Relaxed structures from a DFT study of Ru on Al's site in GaAl7N8 (Cm)

They can include metastable forms and reference structures, such as a clean host or a free molecule. Learned potentials proposed many of the starting structures, and made any amorphous part.

A periodic cell (Al27Ga4N32Ru, charge -5), relaxed in r2SCAN:
64
Lattice="-5.0094 -6.2314 -5.3961 5.0094 -6.2314 5.3961 -5.0098 -6.2314 5.3975" pbc="T T T"
Al -5.048 -7.668 -2.721
N -4.424 -9.343 -1.929
Al -2.546 -9.31 -1.868
Al -2.458 -6.211 -1.81
Al -2.414 -3.145 -1.811
N -4.253 -6.425 -1.658
Ga -4.943 -9.296 -0.06
N -2.02 -9.268 -0.097
N -6.866 -9.298 -0.031
Ga 0.002 -6.257 0.005
N -1.931 -6.207 0.032
N -1.883 -3.136 0.041
Al 0.007 -3.081 0.019
Al -0.081 -9.451 0.235
Ga -0.124 -12.313 0.38
N -4.437 -10.93 0.796
Al -7.256 -10.906 0.923
Al -2.419 -10.9 0.882
Al -2.543 -7.766 0.896
N 0.624 -7.811 0.916
Al -2.521 -4.671 0.925
N 0.605 -4.639 0.907
N 0.64 -1.601 0.929
N -4.412 -7.731 0.965
Ru -0.441 -10.889 2.438
Al -5.015 -14.062 2.728
N -1.954 -14.085 2.697
N -6.89 -14.015 2.661
N -6.718 -10.916 2.736
Al -4.689 -10.91 2.702
N -2.644 -10.886 2.716
Al -0.056 -7.944 2.662
Al -5.014 -7.739 2.746
N -1.964 -7.732 2.701
N -1.937 -4.669 2.722
Al -0.037 -4.681 2.682
N 0.544 -6.256 3.5
Al 2.435 -6.273 3.525
Al -2.574 -15.595 3.639
N -4.405 -12.568 3.611
Al -2.436 -12.462 3.566
Al -2.495 -9.325 3.577
N -4.439 -6.207 3.624
Al -2.56 -6.211 3.648
N -4.472 -15.6 3.653
N -4.461 -9.25 3.656
N 0.788 -9.206 3.666
Ga -0.011 -9.408 5.325
Al 0.078 -6.275 5.34
N 2.88 -6.307 5.298
N -1.916 -12.471 5.416
Al 0 -12.432 5.36
N -1.971 -9.338 5.404
N -1.811 -6.276 5.373
N -3.999 -17.05 6.159
Al -2.506 -14.045 6.288
Al -2.517 -10.907 6.274
Al -2.498 -7.762 6.287
N 0.588 -7.794 6.348
Al 2.458 -7.815 6.291
N 0.601 -10.942 6.365
N -1.883 -14.021 8.056
N -1.936 -10.91 8.074
Al -0.026 -10.915 8.16

A periodic cell (Al27Ga4N32Ru, charge -4, atomic moments summing to 0.9 μB), relaxed in r2SCAN:
64
Lattice="-5.0094 -6.2314 -5.3961 5.0094 -6.2314 5.3961 -5.0098 -6.2314 5.3975" pbc="T T T"
Al -5.043 -7.672 -2.711
N -4.421 -9.339 -1.912
Al -2.539 -9.317 -1.86
Al -2.465 -6.213 -1.804
Al -2.429 -3.142 -1.806
N -4.272 -6.39 -1.662
Ga -4.963 -9.313 -0.051
N -1.991 -9.29 -0.085
N -6.89 -9.311 -0.027
Al -4.984 -6.231 -0.004
N -1.936 -6.215 0.034
Ga -0.003 -6.248 0.013
N -1.887 -3.132 0.039
Al 0.002 -3.088 0.023
Al -0.061 -9.416 0.174
Ga -0.101 -12.356 0.29
N -4.418 -10.932 0.813
Al -7.317 -10.906 0.923
Al -2.436 -10.906 0.881
Al -2.529 -7.78 0.899
N 0.625 -7.809 0.92
Al -2.518 -4.672 0.924
N 0.614 -4.638 0.91
N 0.637 -1.602 0.931
N -4.404 -7.754 0.969
Ru -0.43 -10.902 2.436
Al -5.021 -14.052 2.727
N -1.949 -14.084 2.695
N -6.896 -14.017 2.666
N -6.746 -10.914 2.726
Al -4.729 -10.908 2.702
N -2.575 -10.887 2.732
Al -0.043 -7.924 2.677
Al -5.02 -7.747 2.745
N -1.953 -7.736 2.702
N -1.929 -4.671 2.718
Al -0.028 -4.677 2.686
N 0.55 -6.25 3.518
Al 2.442 -6.265 3.529
N -4.463 -15.592 3.638
Al -2.564 -15.597 3.625
N -4.414 -12.553 3.611
Al -2.477 -12.491 3.565
Al -2.526 -9.303 3.579
N -4.434 -6.213 3.622
Al -2.549 -6.212 3.636
N -4.464 -9.261 3.655
N 0.764 -9.225 3.672
Al 0.056 -6.259 5.348
N 2.924 -6.292 5.304
N -1.896 -12.469 5.395
Ga 0.015 -9.366 5.369
N -1.95 -9.34 5.39
N -1.833 -6.266 5.379
N -4.076 -17.062 6.14
Al -2.502 -14.037 6.286
Al -2.506 -10.907 6.268
Al -2.497 -7.769 6.289
Al 2.472 -7.806 6.291
N 0.6 -10.941 6.362
N 0.597 -7.767 6.352
N -1.888 -14.02 8.058
N -1.93 -10.91 8.07
Al -0.024 -10.914 8.154

A periodic cell (Al55Ga8N64Ru, charge -1, atomic moments summing to 1.7 μB), relaxed in r2SCAN:
128
Lattice="-10.0192 -6.2314 0.0014 10.0192 -6.2314 -0.0014 -0.0004 -6.2314 10.7936" pbc="T T T"
Ga -9.986 -6.215 0.007
N -1.979 -6.22 0
Ga -0.019 -6.221 0
N 3.107 -6.197 0.007
Al 5.01 -6.223 0.007
N 3.048 -3.152 0.002
N -1.922 -3.122 0.004
Al -0.009 -3.115 0.004
Ga 4.997 -3.115 0.006
Al -2.482 -10.899 0.905
N 0.582 -10.856 0.923
Ru 2.699 -10.872 0.932
Al -7.521 -7.813 0.904
N -4.374 -7.769 0.933
Al -2.494 -7.798 0.907
N 0.6 -7.8 0.925
Al 2.494 -7.752 0.906
Al 7.524 -7.783 0.905
N 5.639 -7.741 0.931
N -4.492 -4.702 0.926
Al -2.559 -4.667 0.904
Al 2.498 -4.677 0.908
N 5.638 -4.702 0.927
N 0.602 -4.638 0.927
N 0.601 -1.601 0.926
Al -5.003 -10.907 2.702
N -1.883 -10.901 2.704
Al 0.037 -10.901 2.698
Al -10.016 -7.789 2.703
N -6.908 -7.801 2.708
Al -5.008 -7.788 2.701
N -1.891 -7.795 2.702
Al 0.004 -7.793 2.702
N 3.111 -7.776 2.706
Al 5.011 -7.788 2.7
N 8.126 -7.792 2.7
N -1.92 -4.669 2.693
Al -0.015 -4.671 2.697
N 3.111 -4.68 2.7
Al 5.002 -10.911 2.756
N 3.172 -10.924 2.988
Al -2.481 -12.459 3.594
N 0.586 -12.473 3.605
Al 2.489 -12.486 3.623
Al -7.499 -9.354 3.596
Al -2.507 -9.351 3.591
N -4.413 -9.35 3.598
N 0.622 -9.336 3.57
Al 2.516 -9.34 3.619
N 5.618 -9.332 3.605
Al 7.506 -9.339 3.593
N -4.364 -6.249 3.57
Al -2.485 -6.24 3.598
N 0.587 -6.225 3.597
Al 2.496 -6.229 3.592
N 5.64 -6.23 3.56
N 0.62 -3.122 3.56
N -1.905 -12.462 5.401
Al 0.002 -12.462 5.397
N 3.046 -12.488 5.427
Ga 4.991 -12.469 5.393
N -6.916 -9.354 5.396
Al -5.006 -9.35 5.396
N -1.959 -9.347 5.397
Ga -0.004 -9.346 5.397
N 3.102 -9.325 5.427
Al 5 -9.342 5.398
N 8.061 -9.348 5.395
N -1.903 -6.23 5.4
Al 0 -6.229 5.398
N 3.048 -6.229 5.39
Ga 5.005 -6.231 5.392
Ga -0.007 -3.118 5.396
Al -2.504 -14.017 6.304
N 0.605 -13.991 6.316
Al 2.5 -14.031 6.301
Al -7.512 -10.905 6.303
N -4.394 -10.874 6.318
Al -2.502 -10.907 6.304
N 0.615 -10.937 6.317
Al 2.514 -10.902 6.296
N 5.617 -10.873 6.316
Al 7.509 -10.908 6.302
N -4.391 -7.825 6.315
Al -2.503 -7.786 6.304
N 0.606 -7.752 6.319
Al 2.501 -7.789 6.302
N 5.627 -7.819 6.316
N 0.612 -4.706 6.318
N -1.899 -14.015 8.097
Al -0.002 -14.017 8.095
N 3.109 -14.009 8.064
N -6.907 -10.904 8.085
Al -5.01 -10.904 8.099
N -1.887 -10.908 8.095
Al 0.011 -10.905 8.095
N 3.107 -10.901 8.097
Al 5.005 -10.903 8.098
N 8.113 -10.908 8.095
Al 10.016 -10.907 8.098
Al -5.016 -7.792 8.09
N -1.898 -7.785 8.098
Al 0 -7.784 8.099
N 3.106 -7.808 8.068
Al 5.001 -7.788 8.093
Al 2.483 -15.565 8.946
N -4.37 -9.347 8.938
N 0.617 -6.231 8.946
Al -2.489 -15.575 8.997
N 0.581 -15.574 8.975
Al -7.505 -12.479 8.976
N -4.402 -12.462 8.977
Al -2.514 -12.46 8.984
N 0.62 -12.463 8.96
Al 2.525 -12.466 8.998
N 5.597 -12.465 8.994
Al 7.506 -12.463 8.994
Al -2.488 -9.348 8.987
N 0.585 -9.345 8.998
Al 2.498 -9.344 8.994
N 5.63 -9.344 8.958
N 3.086 -15.35 10.647
N -6.857 -12.692 10.669
N -1.891 -15.573 10.791
Al 0.034 -15.574 10.79
Ga 4.982 -15.531 10.763
Al -5.023 -12.505 10.773
N 8.073 -12.463 10.787

A periodic cell (Al55Ga8N64Ru, charge +1), relaxed in r2SCAN:
128
Lattice="-10.0192 -6.2314 0.0014 10.0192 -6.2314 -0.0014 -0.0004 -6.2314 10.7936" pbc="T T T"
N -1.894 -9.351 0.005
N -1.982 -6.228 0.001
N 3.106 -6.223 0.002
Al 5.013 -6.222 0
N 8.069 -6.227 -0.001
N -1.922 -3.118 0.005
Al -2.505 -10.901 0.907
N 0.626 -10.869 0.921
Ru 2.655 -10.909 0.915
Al -7.536 -7.839 0.921
N -4.391 -7.767 0.928
Al -2.498 -7.8 0.912
N 0.606 -7.814 0.925
Al 7.523 -7.784 0.911
Al 2.484 -7.732 0.922
N 5.629 -7.744 0.928
N -4.459 -4.703 0.924
Al -2.519 -4.669 0.908
Al 2.498 -4.676 0.909
N 5.624 -4.704 0.925
N 0.603 -4.64 0.923
N 0.604 -1.593 0.925
N -1.89 -10.901 2.696
Al 0.004 -10.902 2.719
N -6.912 -7.783 2.7
Al -5.004 -7.792 2.705
N -1.9 -7.794 2.703
Al -0.008 -7.788 2.706
N 3.108 -7.787 2.7
Al 5.015 -7.781 2.705
N 8.12 -7.79 2.702
Al 10.011 -7.792 2.705
Al -4.957 -4.673 2.741
N -1.917 -4.668 2.698
Al -0.008 -4.67 2.702
N 3.107 -4.677 2.7
Al 5.008 -4.674 2.702
N 3.142 -10.908 2.804
Al -2.49 -12.46 3.598
N 0.589 -12.464 3.602
Al 2.473 -12.503 3.633
Al -7.505 -9.353 3.601
N -4.42 -9.349 3.597
Al -2.515 -9.348 3.594
N 0.622 -9.344 3.565
Al 2.499 -9.306 3.639
N 5.606 -9.336 3.604
Al 7.51 -9.339 3.598
N -4.38 -6.24 3.568
Al -2.484 -6.237 3.603
N 0.584 -6.23 3.597
Al 2.489 -6.224 3.596
N 5.633 -6.227 3.56
N 0.619 -3.115 3.561
N -1.909 -12.462 5.4
Al -0.007 -12.461 5.406
N 3.055 -12.464 5.406
Ga 5.009 -12.464 5.405
N -6.916 -9.347 5.399
Al -5.007 -9.347 5.397
N -1.963 -9.346 5.395
Ga -0.015 -9.346 5.406
N 3.109 -9.344 5.41
Al 5.016 -9.343 5.406
N 8.059 -9.346 5.396
Ga 10.011 -9.346 5.398
N -1.906 -6.231 5.401
Al -0.001 -6.23 5.401
N 3.048 -6.231 5.393
Ga 5.005 -6.229 5.394
Al -2.506 -14.017 6.304
N 0.612 -13.986 6.321
Al 2.503 -14.026 6.303
Al -7.516 -10.901 6.297
N -4.402 -10.871 6.32
Al -2.508 -10.907 6.302
N 0.613 -10.936 6.319
Al 2.505 -10.901 6.309
N 5.62 -10.872 6.321
Al 7.514 -10.907 6.303
N -4.399 -7.822 6.32
Al -2.506 -7.784 6.304
N 0.611 -7.756 6.321
Al 2.503 -7.789 6.303
N 5.621 -7.818 6.319
N 0.612 -4.704 6.321
N -1.902 -14.017 8.099
Al -0.008 -14.014 8.095
N 3.112 -14.019 8.095
N -6.91 -10.902 8.101
Al -5.006 -10.904 8.094
N -1.9 -10.909 8.095
Al -0.002 -10.906 8.096
N 3.108 -10.901 8.1
Al 5.01 -10.903 8.1
N 8.116 -10.908 8.097
Al 10.008 -10.906 8.091
Al -5.005 -7.785 8.094
N -1.903 -7.784 8.098
Al -0.008 -7.79 8.095
N 3.112 -7.8 8.094
Al 5.014 -7.796 8.094
Al 2.474 -15.569 8.937
Al -7.521 -12.475 8.942
N -4.381 -9.346 8.947
Al -2.489 -15.58 8.993
N 0.589 -15.577 8.988
N -4.415 -12.463 8.984
Al -2.511 -12.462 8.981
N 0.618 -12.463 8.96
Al 2.515 -12.459 8.994
N 5.601 -12.463 8.997
Al 7.505 -12.461 8.988
Al 2.49 -9.351 8.99
Al -2.484 -9.347 8.986
N 0.585 -9.346 8.995
N 5.634 -9.347 8.96
N 0.62 -6.231 8.952
N 3.078 -15.501 10.748
Al 0.005 -15.562 10.783
N -6.885 -12.545 10.751
Al -4.956 -12.493 10.777
Ga -0.022 -12.454 10.79
Al -0.011 -9.351 10.792
N 3.051 -9.357 10.79
Ga 5.005 -9.355 10.791
Ga -4.967 -9.308 10.773
Ga -0.003 -6.242 10.783

A periodic cell (Al55Ga8N64Ru, charge +3, atomic moments summing to 1.7 μB), relaxed in r2SCAN:
128
Lattice="-10.0192 -6.2314 0.0014 10.0192 -6.2314 -0.0014 -0.0004 -6.2314 10.7936" pbc="T T T"
N -1.887 -9.358 0.007
N 8.074 -6.221 0.002
N -1.919 -3.11 0.003
Al -2.516 -10.899 0.91
N 0.698 -10.873 0.923
Ru 2.59 -10.906 0.908
Al -7.538 -7.869 0.95
N -4.399 -7.768 0.926
Al -2.496 -7.801 0.916
N 0.616 -7.822 0.924
Al 7.525 -7.785 0.918
Al 2.481 -7.702 0.95
N 5.62 -7.745 0.926
N -4.417 -4.703 0.922
Al -2.474 -4.672 0.911
Al 2.5 -4.676 0.908
N 5.622 -4.705 0.923
N 0.605 -4.642 0.925
N 0.611 -1.59 0.927
Al -5.01 -10.905 2.704
N -1.881 -10.901 2.69
N 3.121 -10.906 2.708
N -6.904 -7.788 2.702
Al -4.996 -7.8 2.71
N -1.9 -7.797 2.702
Al -0.012 -7.783 2.709
N 3.116 -7.781 2.702
Al 5.022 -7.774 2.712
N 8.119 -7.789 2.702
Al 10.006 -7.8 2.712
Al -4.888 -4.673 2.728
N -1.913 -4.67 2.705
Al -0.003 -4.672 2.708
N 3.109 -4.677 2.695
Al -0.016 -10.905 2.782
Al -2.491 -12.463 3.604
N 0.599 -12.466 3.599
Al 2.472 -12.544 3.647
Al -7.5 -9.365 3.609
N -4.415 -9.352 3.596
Al -2.516 -9.345 3.599
N 0.632 -9.345 3.56
N 5.601 -9.338 3.6
Al 7.52 -9.34 3.605
N -4.386 -6.24 3.566
Al -2.475 -6.239 3.61
N 0.592 -6.233 3.596
Al 2.493 -6.212 3.604
N 5.638 -6.224 3.558
N 0.626 -3.115 3.559
Al 2.496 -9.265 3.653
Ga -5.005 -12.461 5.396
N -1.898 -12.463 5.397
Al -0.002 -12.465 5.418
N 3.065 -12.456 5.398
Ga 5.023 -12.462 5.412
N 3.119 -9.352 5.402
N -6.906 -9.343 5.399
Al -4.997 -9.347 5.398
N -1.954 -9.347 5.393
Ga -0.012 -9.345 5.418
Al 5.03 -9.345 5.411
N 8.067 -9.346 5.397
Ga 10.017 -9.348 5.398
N -1.898 -6.232 5.402
Al 0.006 -6.229 5.4
N 3.059 -6.234 5.394
Al -2.499 -14.018 6.302
N 0.625 -13.99 6.319
Al 2.513 -14.025 6.3
Al -7.508 -10.901 6.281
N -4.392 -10.872 6.316
Al -2.5 -10.909 6.299
N 0.619 -10.936 6.318
Al 2.508 -10.901 6.312
N 5.628 -10.872 6.323
Al 7.521 -10.908 6.301
N -4.392 -7.823 6.321
Al -2.499 -7.784 6.301
N 0.625 -7.755 6.319
Al 2.514 -7.79 6.301
N 5.627 -7.817 6.318
N 0.623 -4.705 6.322
N -1.895 -14.022 8.098
Al -0.003 -14.008 8.085
N 3.12 -14.02 8.104
N -6.899 -10.902 8.094
Al -4.993 -10.906 8.081
N -1.896 -10.909 8.094
Al 0.003 -10.907 8.094
N 3.113 -10.901 8.1
Al 5.015 -10.903 8.098
N 8.123 -10.909 8.098
Al -4.995 -7.779 8.091
N -1.896 -7.78 8.098
Al -0.004 -7.799 8.084
N 3.121 -7.798 8.103
Al 5.026 -7.801 8.09
Al -0.013 -4.674 8.083
Al 2.475 -15.576 8.892
Al -7.519 -12.467 8.897
N -4.384 -9.348 8.947
Al -2.49 -15.582 8.985
N 0.602 -15.581 8.991
N -4.417 -12.463 8.986
Al -2.499 -12.465 8.974
N 0.622 -12.465 8.959
Al 2.515 -12.454 8.989
N 5.604 -12.462 8.999
Al 7.502 -12.458 8.978
Al 2.49 -9.355 8.985
Al -2.47 -9.346 8.977
N 0.588 -9.345 8.995
N 5.638 -9.348 8.961
N 0.631 -6.227 8.956
Ga -0.033 -6.309 10.745
N 3.06 -15.581 10.79
Al -0.016 -15.515 10.752
N -6.906 -12.464 10.792
Al -4.885 -12.482 10.78
N -1.976 -12.469 10.791
N 3.105 -12.464 10.792
Ga -0.016 -12.449 10.782
Al 5.013 -12.45 10.787
Al -0.007 -9.361 10.786
Ga 5.009 -9.359 10.784
Ga -4.878 -9.321 10.777
N 3.052 -9.347 10.786

A periodic cell (Al55Ga8N64Ru, charge -3, atomic moments summing to 1.7 μB), relaxed in r2SCAN:
128
Lattice="-10.0192 -6.2314 0.0014 10.0192 -6.2314 -0.0014 -0.0004 -6.2314 10.7936" pbc="T T T"
Ga -4.963 -9.352 0.028
Al -4.981 -6.228 0.006
Ga 0.024 -6.226 0.001
N 3.151 -6.216 0.013
Al 5.078 -6.222 0.022
Ga -5.016 -3.132 0.017
Al 0.031 -3.139 0.002
N 3.086 -3.127 0.013
Ru 1.939 -10.999 0.887
Al -2.211 -10.893 0.911
Al -2.49 -7.77 0.906
N 0.635 -7.792 0.92
Al 2.543 -7.821 0.9
N 5.666 -7.763 0.94
Al 7.547 -7.797 0.9
Al -7.496 -7.724 0.907
N -4.356 -7.748 0.948
N -4.339 -4.708 0.93
Al -2.475 -4.665 0.908
N 0.649 -4.653 0.927
Al 2.55 -4.674 0.907
N 5.74 -4.702 0.925
N 0.62 -1.664 0.937
N -0.122 -10.814 0.954
Al -4.939 -10.906 2.683
Al -9.995 -7.792 2.702
N -6.889 -7.793 2.714
Al -5 -7.774 2.703
N -1.868 -7.795 2.707
Al 0.031 -7.806 2.695
N 3.13 -7.782 2.709
Al 5.027 -7.801 2.698
N 8.143 -7.794 2.709
Al -4.989 -4.677 2.698
N -1.86 -4.67 2.706
Al 0.037 -4.675 2.7
N 3.154 -4.679 2.705
N -1.948 -10.901 2.827
Al -0.007 -10.906 2.762
N 3.234 -10.903 2.865
Al 2.49 -12.424 3.523
Al -2.493 -12.473 3.621
N 0.575 -12.488 3.641
Al 2.537 -9.38 3.562
Al -7.466 -9.344 3.592
N -4.418 -9.332 3.613
Al -2.519 -9.337 3.617
N 0.631 -9.336 3.597
N 5.651 -9.338 3.604
Al 7.532 -9.344 3.592
N -4.333 -6.24 3.567
Al -2.458 -6.235 3.597
N 0.616 -6.233 3.599
Al 2.528 -6.234 3.587
N 5.633 -6.246 3.575
N 0.65 -3.124 3.568
N -1.904 -12.471 5.426
Al 0.006 -12.472 5.414
N 3.045 -12.479 5.391
N -6.906 -9.354 5.403
Ga -10.008 -9.348 5.397
Al -5.003 -9.343 5.405
N -1.958 -9.336 5.42
Ga 0 -9.343 5.405
N 3.11 -9.332 5.408
Al 5.008 -9.349 5.383
N 8.075 -9.349 5.399
Ga -5.03 -6.229 5.375
N -1.885 -6.23 5.404
Al 0.023 -6.234 5.398
N 3.054 -6.227 5.397
Ga 5.007 -6.234 5.402
Al -2.504 -14.021 6.309
N 0.622 -13.993 6.322
Al 2.516 -14.024 6.303
Al -7.505 -10.902 6.314
N -4.386 -10.871 6.323
Al -2.494 -10.906 6.312
N 0.622 -10.94 6.322
Al 2.522 -10.905 6.286
N 5.626 -10.874 6.312
Al 7.518 -10.909 6.302
N -4.395 -7.815 6.324
Al -2.504 -7.78 6.312
N 0.62 -7.76 6.314
Al 2.513 -7.794 6.306
N 5.625 -7.827 6.323
N 0.619 -4.705 6.317
Al -5.02 -14.006 8.111
N -1.884 -14.007 8.082
Al 0.015 -14.017 8.091
N 3.114 -14.034 8.084
N -6.89 -10.9 8.085
Al -4.997 -10.902 8.112
N -1.863 -10.906 8.097
Al 0.035 -10.908 8.101
N 3.116 -10.904 8.093
Al 5.012 -10.905 8.096
N 8.113 -10.904 8.092
Al -5.012 -7.803 8.111
N -1.888 -7.795 8.087
Al 0.012 -7.8 8.086
N 3.111 -7.785 8.079
Al 0.001 -4.678 8.103
N -4.346 -9.352 8.95
N 5.621 -9.342 8.942
N 0.62 -6.253 8.889
Al -2.507 -15.558 8.98
N 0.585 -15.566 8.961
Al 2.5 -15.61 9.038
N -4.365 -12.456 8.979
Al -2.485 -12.459 8.989
N 0.649 -12.465 8.956
Al 2.558 -12.477 9.007
N 5.606 -12.465 8.983
Al 7.516 -12.474 8.993
Al -7.499 -12.435 9.041
N 0.617 -9.352 8.992
Al -2.469 -9.349 8.998
Al 2.535 -9.331 9.006
N -1.946 -15.474 10.732
N 3.144 -15.469 10.73
N -6.774 -12.62 10.696
N 8.072 -12.532 10.748
Al -0.009 -15.528 10.766
Ga -9.925 -12.488 10.784
N -1.926 -12.443 10.79
N -1.871 -9.363 10.792

A periodic cell (Al55Ga8N64Ru, charge -2, atomic moments summing to 2.5 μB), relaxed in r2SCAN:
128
Lattice="-10.0192 -6.2314 0.0014 10.0192 -6.2314 -0.0014 -0.0004 -6.2314 10.7936" pbc="T T T"
Ga -4.993 -9.353 0.017
Ga 4.994 -9.354 0.004
Ga 0.009 -6.226 0
N 3.13 -6.211 0.013
Al 5.046 -6.23 0.011
N -1.887 -3.122 0.001
Al 0.018 -3.12 0.001
N 3.067 -3.143 0.009
Ru 2.248 -10.982 0.916
Al -2.362 -10.898 0.908
N 0.093 -10.853 0.92
Al -7.495 -7.772 0.902
N -4.374 -7.759 0.94
Al -2.501 -7.778 0.909
N 0.618 -7.809 0.918
Al 2.522 -7.795 0.901
N 5.641 -7.761 0.937
Al 7.52 -7.799 0.905
N -4.369 -4.709 0.926
Al -2.491 -4.667 0.906
Al 2.525 -4.68 0.911
N 5.687 -4.707 0.923
N 0.628 -4.641 0.926
N 0.619 -1.611 0.926
Al -4.968 -10.907 2.691
Al -0.021 -10.907 2.725
Al -10.006 -7.785 2.7
N -6.896 -7.796 2.71
Al -5.002 -7.778 2.704
N -1.883 -7.797 2.706
Al 0.015 -7.802 2.695
N 3.119 -7.779 2.707
Al 5.017 -7.799 2.702
N 8.133 -7.79 2.704
Al -4.993 -4.676 2.71
N -1.878 -4.669 2.704
Al 0.019 -4.672 2.7
N 3.138 -4.68 2.704
N -1.944 -10.901 2.774
N 3.218 -10.904 2.922
Al -2.499 -12.469 3.611
N 0.583 -12.471 3.616
Al 2.499 -12.446 3.57
Al 2.53 -9.359 3.59
Al -7.482 -9.349 3.593
N -4.424 -9.339 3.608
Al -2.525 -9.341 3.608
N 0.625 -9.346 3.573
N 5.637 -9.337 3.606
Al 7.522 -9.343 3.591
N -4.347 -6.241 3.568
Al -2.468 -6.235 3.598
N 0.6 -6.233 3.598
Al 2.509 -6.232 3.587
N 5.628 -6.241 3.568
N 0.636 -3.117 3.562
N -1.904 -12.468 5.412
Al 0.004 -12.464 5.403
N 3.044 -12.483 5.406
N -6.911 -9.354 5.399
Al -5.006 -9.345 5.403
N -1.96 -9.341 5.408
Ga -0.005 -9.346 5.396
N 3.103 -9.33 5.416
Al 5.004 -9.347 5.389
N 8.067 -9.348 5.398
Ga -5.027 -6.232 5.383
N -1.894 -6.231 5.405
Al 0.011 -6.231 5.398
N 3.051 -6.226 5.392
Ga 5.005 -6.234 5.399
Ga 0.001 -3.118 5.394
Al -2.506 -14.018 6.305
N 0.611 -13.991 6.319
Al 2.505 -14.029 6.301
Al -7.511 -10.902 6.308
N -4.391 -10.872 6.32
Al -2.498 -10.907 6.307
N 0.62 -10.937 6.32
Al 2.519 -10.904 6.293
N 5.621 -10.874 6.313
Al 7.513 -10.909 6.3
N -4.397 -7.818 6.323
Al -2.507 -7.785 6.308
N 0.61 -7.756 6.319
Al 2.504 -7.79 6.298
N 5.623 -7.825 6.321
N 0.613 -4.706 6.322
Al -0.002 -17.138 8.106
Al -5.019 -14.014 8.102
N -1.893 -14.014 8.087
Al 0.006 -14.017 8.097
N 3.108 -14.026 8.075
N -6.897 -10.902 8.085
Al -4.999 -10.903 8.105
N -1.878 -10.906 8.095
Al 0.02 -10.907 8.099
N 3.107 -10.905 8.096
Al 5.003 -10.904 8.093
N 8.112 -10.908 8.093
Al -5.017 -7.801 8.104
N -1.894 -7.787 8.091
Al 0.006 -7.79 8.098
N 3.107 -7.8 8.067
N -4.358 -9.351 8.949
N 5.618 -9.345 8.947
N 0.624 -6.237 8.935
Al -2.51 -15.568 8.982
N 0.586 -15.572 8.978
Al 2.499 -15.587 9.003
Al -7.49 -12.463 9
N -4.38 -12.46 8.976
Al -2.494 -12.46 8.987
N 0.64 -12.464 8.956
Al 2.545 -12.475 9.005
N 5.593 -12.465 8.982
Al 7.497 -12.47 8.986
Al -2.475 -9.348 8.995
N 0.607 -9.348 8.992
Al 2.52 -9.339 9.001
N 3.123 -15.427 10.703
N -6.798 -12.667 10.671
N -1.952 -15.516 10.756
Al -0.031 -15.547 10.773
Al -4.989 -12.471 10.79
N -1.943 -12.452 10.79
N 8.033 -12.509 10.761
Ga 0.009 -6.25 10.781
